Relaxed surfaces of ScCoSi (Pnma)

Miller indices refer to the conventional cell with roughly a = 6.4 Å, b = 3.9 Å, c = 6.9 Å. A slab's termination, or an adsorbate's site, needn't be the most stable one. Unless it was free, the lattice is the bulk crystal's, which may come from another functional.

A (101) slab (16 Co, 16 Sc and 16 Si atoms), relaxed in RPBE:
48
Lattice="8.0242 0 0 0 9.4743 0 0 0 22.6093" pbc="T T F"
Sc 1.003 6.388 7.532
Sc 5.015 6.388 7.532
Si 1.003 9.222 7.51
Si 5.015 9.222 7.51
Sc 3.009 1.825 7.583
Sc 7.021 1.825 7.583
Co 3.009 4.628 8.202
Co 7.021 4.628 8.202
Si 1.003 3.587 8.392
Si 5.015 3.587 8.392
Co 3.009 8.783 8.503
Co 7.021 8.783 8.503
Co 1.003 1.273 9.279
Co 5.015 1.273 9.279
Si 3.009 6.533 9.403
Si 7.021 6.533 9.403
Co 1.003 5.421 10.009
Co 5.015 5.421 10.009
Si 3.009 0.663 10.395
Si 7.021 0.663 10.395
Sc 3.009 3.52 10.435
Sc 7.021 3.52 10.435
Sc 1.003 8.209 10.386
Sc 5.015 8.209 10.386
Sc 1.003 1.519 12.174
Sc 5.015 1.519 12.174
Si 1.003 4.376 12.214
Si 5.015 4.376 12.214
Sc 3.009 6.304 12.223
Sc 7.021 6.304 12.223
Co 3.009 9.092 12.6
Co 7.021 9.092 12.6
Si 1.003 7.98 13.206
Si 5.015 7.98 13.206
Co 3.009 3.765 13.33
Co 7.021 3.765 13.33
Co 1.003 5.73 14.106
Co 5.015 5.73 14.106
Si 3.009 1.451 14.218
Si 7.021 1.451 14.218
Co 1.003 0.41 14.408
Co 5.015 0.41 14.408
Sc 1.003 3.213 15.026
Sc 5.015 3.213 15.026
Si 3.009 5.291 15.099
Si 7.021 5.291 15.099
Sc 3.009 8.125 15.078
Sc 7.021 8.125 15.078

A (101) slab with N added as an adsorbate (16 Co, 1 N, 16 Sc and 16 Si atoms), relaxed in RPBE with the first 24 atoms held:
49
Lattice="8.0242 0 0 0 9.4743 0 0 0 22.6093" pbc="T T F"
Sc 3.009 1.825 6.333
Sc 7.021 1.825 6.333
Sc 1.003 6.388 6.282
Sc 5.015 6.388 6.282
Si 1.003 9.222 6.26
Si 5.015 9.222 6.26
Co 3.009 4.628 6.952
Co 7.021 4.628 6.952
Si 1.003 3.587 7.142
Si 5.015 3.587 7.142
Co 3.009 8.783 7.253
Co 7.021 8.783 7.253
Co 1.003 1.273 8.029
Co 5.015 1.273 8.029
Si 3.009 6.533 8.153
Si 7.021 6.533 8.153
Co 1.003 5.421 8.759
Co 5.015 5.421 8.759
Si 3.009 0.663 9.145
Si 7.021 0.663 9.145
Sc 1.003 8.209 9.136
Sc 5.015 8.209 9.136
Sc 3.009 3.52 9.185
Sc 7.021 3.52 9.185
Sc 1.041 1.521 10.949
Sc 4.977 1.521 10.949
Si 0.997 4.374 10.966
Si 5.022 4.374 10.966
Sc 3.009 6.299 10.95
Sc 7.021 6.305 10.971
Co 3.009 9.045 11.331
Co 7.021 9.084 11.343
Co 3.009 3.751 12.015
Co 7.021 3.77 12.049
Si 1.003 7.969 11.958
Si 5.015 7.969 11.958
Si 7.021 1.431 12.944
Co 1.011 5.734 12.858
Co 5.007 5.734 12.858
Co 1.023 0.407 13.143
Co 4.995 0.407 13.143
Si 3.009 1.469 13.194
Sc 0.942 3.184 13.844
Sc 5.077 3.184 13.844
Si 3.009 5.169 13.838
Si 7.021 5.316 13.803
Sc 3.009 8.042 13.799
Sc 7.021 8.134 13.815
N 3.009 3.265 14.124

A (101) slab with N added as an adsorbate (16 Co, 1 N, 16 Sc and 16 Si atoms), relaxed in RPBE with the first 24 atoms held:
49
Lattice="8.0242 0 0 0 9.4743 0 0 0 22.6093" pbc="T T F"
Sc 3.009 1.825 6.333
Sc 7.021 1.825 6.333
Sc 1.003 6.388 6.282
Sc 5.015 6.388 6.282
Si 1.003 9.222 6.26
Si 5.015 9.222 6.26
Co 3.009 4.628 6.952
Co 7.021 4.628 6.952
Si 1.003 3.587 7.142
Si 5.015 3.587 7.142
Co 3.009 8.783 7.253
Co 7.021 8.783 7.253
Co 1.003 1.273 8.029
Co 5.015 1.273 8.029
Si 3.009 6.533 8.153
Si 7.021 6.533 8.153
Co 1.003 5.421 8.759
Co 5.015 5.421 8.759
Si 3.009 0.663 9.145
Si 7.021 0.663 9.145
Sc 1.003 8.209 9.136
Sc 5.015 8.209 9.136
Sc 3.009 3.52 9.185
Sc 7.021 3.52 9.185
Sc 1.008 1.529 10.925
Sc 5.01 1.529 10.925
Si 1.011 4.37 10.985
Si 5.007 4.371 10.985
Sc 3.009 6.308 10.962
Sc 7.021 6.292 10.954
Co 3.009 9.096 11.337
Co 7.021 9.064 11.322
Si 1.004 7.977 11.939
Si 5.014 7.977 11.939
Co 3.009 3.754 12.069
Co 7.021 3.768 12.105
Co 1.012 5.764 12.848
Co 5.006 5.764 12.848
Si 7.021 1.386 12.949
Si 3.009 1.451 12.982
Co 0.997 0.405 13.129
Co 5.021 0.406 13.129
Si 3.009 5.307 13.788
Sc 3.009 8.127 13.803
Sc 7.021 8.101 13.8
Sc 0.978 3.192 13.875
Sc 5.04 3.192 13.875
Si 7.021 5.296 13.875
N 7.021 3.56 14.354

A (101) slab (24 Co, 24 Sc and 24 Si atoms), relaxed in r2SCAN:
72
Lattice="7.9577 0 0 -0.0215 9.361 0 0 0 27.1955" pbc="T T F"
Sc 0.999 6.253 7.522
Sc 4.977 6.253 7.522
Si 0.985 9.058 7.543
Si 4.964 9.058 7.543
Sc 2.99 1.734 7.585
Sc 6.969 1.734 7.585
Co 2.986 4.509 8.163
Co 6.965 4.509 8.163
Si 0.997 3.468 8.396
Si 4.976 3.468 8.396
Co 2.977 8.608 8.52
Co 6.955 8.608 8.52
Co 0.999 1.198 9.302
Co 4.978 1.198 9.302
Si 2.981 6.378 9.4
Si 6.96 6.378 9.4
Co 0.992 5.305 9.942
Co 4.971 5.305 9.942
Sc 0.989 8.042 10.344
Sc 4.967 8.042 10.344
Si 2.993 0.605 10.381
Si 6.972 0.605 10.381
Sc 2.977 3.453 10.4
Sc 6.956 3.453 10.4
Sc 0.999 1.451 12.115
Sc 4.978 1.451 12.115
Si 0.985 4.304 12.129
Si 4.964 4.304 12.129
Sc 2.969 6.214 12.23
Sc 6.947 6.214 12.23
Co 2.967 8.986 12.602
Co 6.946 8.986 12.602
Co 2.978 3.714 13.179
Co 6.957 3.714 13.179
Si 0.975 7.91 13.173
Si 4.954 7.91 13.173
Si 2.982 1.451 14.023
Si 6.961 1.451 14.023
Co 0.979 5.647 14.016
Co 4.958 5.647 14.016
Co 0.99 0.376 14.594
Co 4.969 0.376 14.594
Sc 0.989 3.147 14.966
Sc 4.968 3.147 14.966
Si 2.973 5.057 15.067
Si 6.951 5.057 15.067
Sc 2.958 7.91 15.08
Sc 6.937 7.91 15.08
Sc 0.98 5.908 16.795
Sc 4.959 5.908 16.795
Si 0.964 8.756 16.814
Si 4.943 8.756 16.814
Sc 2.969 1.319 16.852
Sc 6.948 1.319 16.852
Co 2.965 4.056 17.254
Co 6.944 4.056 17.254
Si 0.976 2.983 17.796
Si 4.955 2.983 17.796
Co 2.958 8.163 17.893
Co 6.937 8.163 17.893
Co 0.981 0.753 18.675
Co 4.96 0.753 18.675
Si 2.96 5.893 18.799
Si 6.939 5.893 18.799
Co 0.971 4.852 19.032
Co 4.95 4.852 19.032
Sc 0.967 7.627 19.611
Sc 4.946 7.627 19.611
Si 2.972 0.303 19.652
Si 6.951 0.303 19.652
Sc 2.959 3.108 19.674
Sc 6.938 3.108 19.674

A (201) slab (32 Co, 32 Sc and 32 Si atoms), relaxed in r2SCAN:
96
Lattice="7.9577 0 0 -0.0215 15.0302 0 0 0 26.6616" pbc="T T F"
Si 0.998 1.433 7.563
Si 4.977 1.433 7.563
Sc 2.987 3.472 8.178
Sc 6.965 3.472 8.178
Si 2.969 13.559 8.279
Si 6.947 13.559 8.279
Co 2.988 0.886 8.384
Co 6.967 0.886 8.384
Sc 2.971 10.865 8.379
Sc 6.95 10.865 8.379
Co 0.982 12.388 8.847
Co 4.961 12.388 8.847
Si 0.994 4.887 9.472
Si 4.973 4.887 9.472
Sc 0.993 7.84 9.467
Sc 4.971 7.84 9.467
Co 2.982 5.956 9.559
Co 6.961 5.956 9.559
Co 0.998 2.461 9.65
Co 4.977 2.461 9.65
Sc 0.978 14.719 9.799
Sc 4.957 14.719 9.799
Si 0.981 10.588 10.306
Si 4.96 10.588 10.306
Si 2.988 1.544 10.511
Si 6.966 1.544 10.511
Sc 2.967 12.446 11.039
Sc 6.946 12.446 11.039
Co 2.973 9.762 11.13
Co 6.952 9.762 11.13
Si 2.977 7.368 11.307
Si 6.956 7.368 11.307
Sc 2.978 4.27 11.385
Sc 6.957 4.27 11.385
Co 0.989 6.174 11.51
Co 4.968 6.174 11.51
Co 2.965 14.972 12.309
Co 6.944 14.972 12.309
Sc 0.997 1.844 12.384
Sc 4.976 1.844 12.384
Si 0.974 13.787 12.463
Si 4.953 13.787 12.463
Co 0.978 11.35 12.554
Co 4.957 11.35 12.554
Sc 0.986 8.673 12.692
Sc 4.965 8.673 12.692
Si 0.987 4.563 13.309
Si 4.966 4.563 13.309
Si 2.97 10.467 13.353
Si 6.949 10.467 13.353
Sc 2.971 6.357 13.969
Sc 6.95 6.357 13.969
Co 2.979 3.681 14.108
Co 6.958 3.681 14.108
Si 2.983 1.244 14.199
Si 6.962 1.244 14.199
Sc 2.96 13.187 14.278
Sc 6.939 13.187 14.278
Co 0.993 0.058 14.353
Co 4.971 0.058 14.353
Co 2.969 8.856 15.151
Co 6.947 8.856 15.151
Sc 0.979 10.76 15.277
Sc 4.958 10.76 15.277
Si 0.98 7.662 15.355
Si 4.959 7.662 15.355
Co 0.984 5.268 15.532
Co 4.963 5.268 15.532
Sc 0.99 2.584 15.622
Sc 4.969 2.584 15.622
Si 0.97 13.487 16.151
Si 4.949 13.487 16.151
Si 2.976 4.442 16.355
Si 6.955 4.442 16.355
Sc 2.98 0.311 16.863
Sc 6.958 0.311 16.863
Co 2.959 12.569 17.011
Co 6.938 12.569 17.011
Co 0.975 9.074 17.102
Co 4.954 9.074 17.102
Sc 2.965 7.191 17.194
Sc 6.944 7.191 17.194
Si 2.963 10.143 17.19
Si 6.942 10.143 17.19
Co 2.976 2.642 17.815
Co 6.955 2.642 17.815
Sc 0.986 4.165 18.283
Sc 4.965 4.165 18.283
Co 0.97 14.144 18.277
Co 4.949 14.144 18.277
Si 0.989 1.471 18.383
Si 4.968 1.471 18.383
Sc 0.971 11.558 18.484
Sc 4.95 11.558 18.484
Si 2.959 13.597 19.099
Si 6.938 13.597 19.099
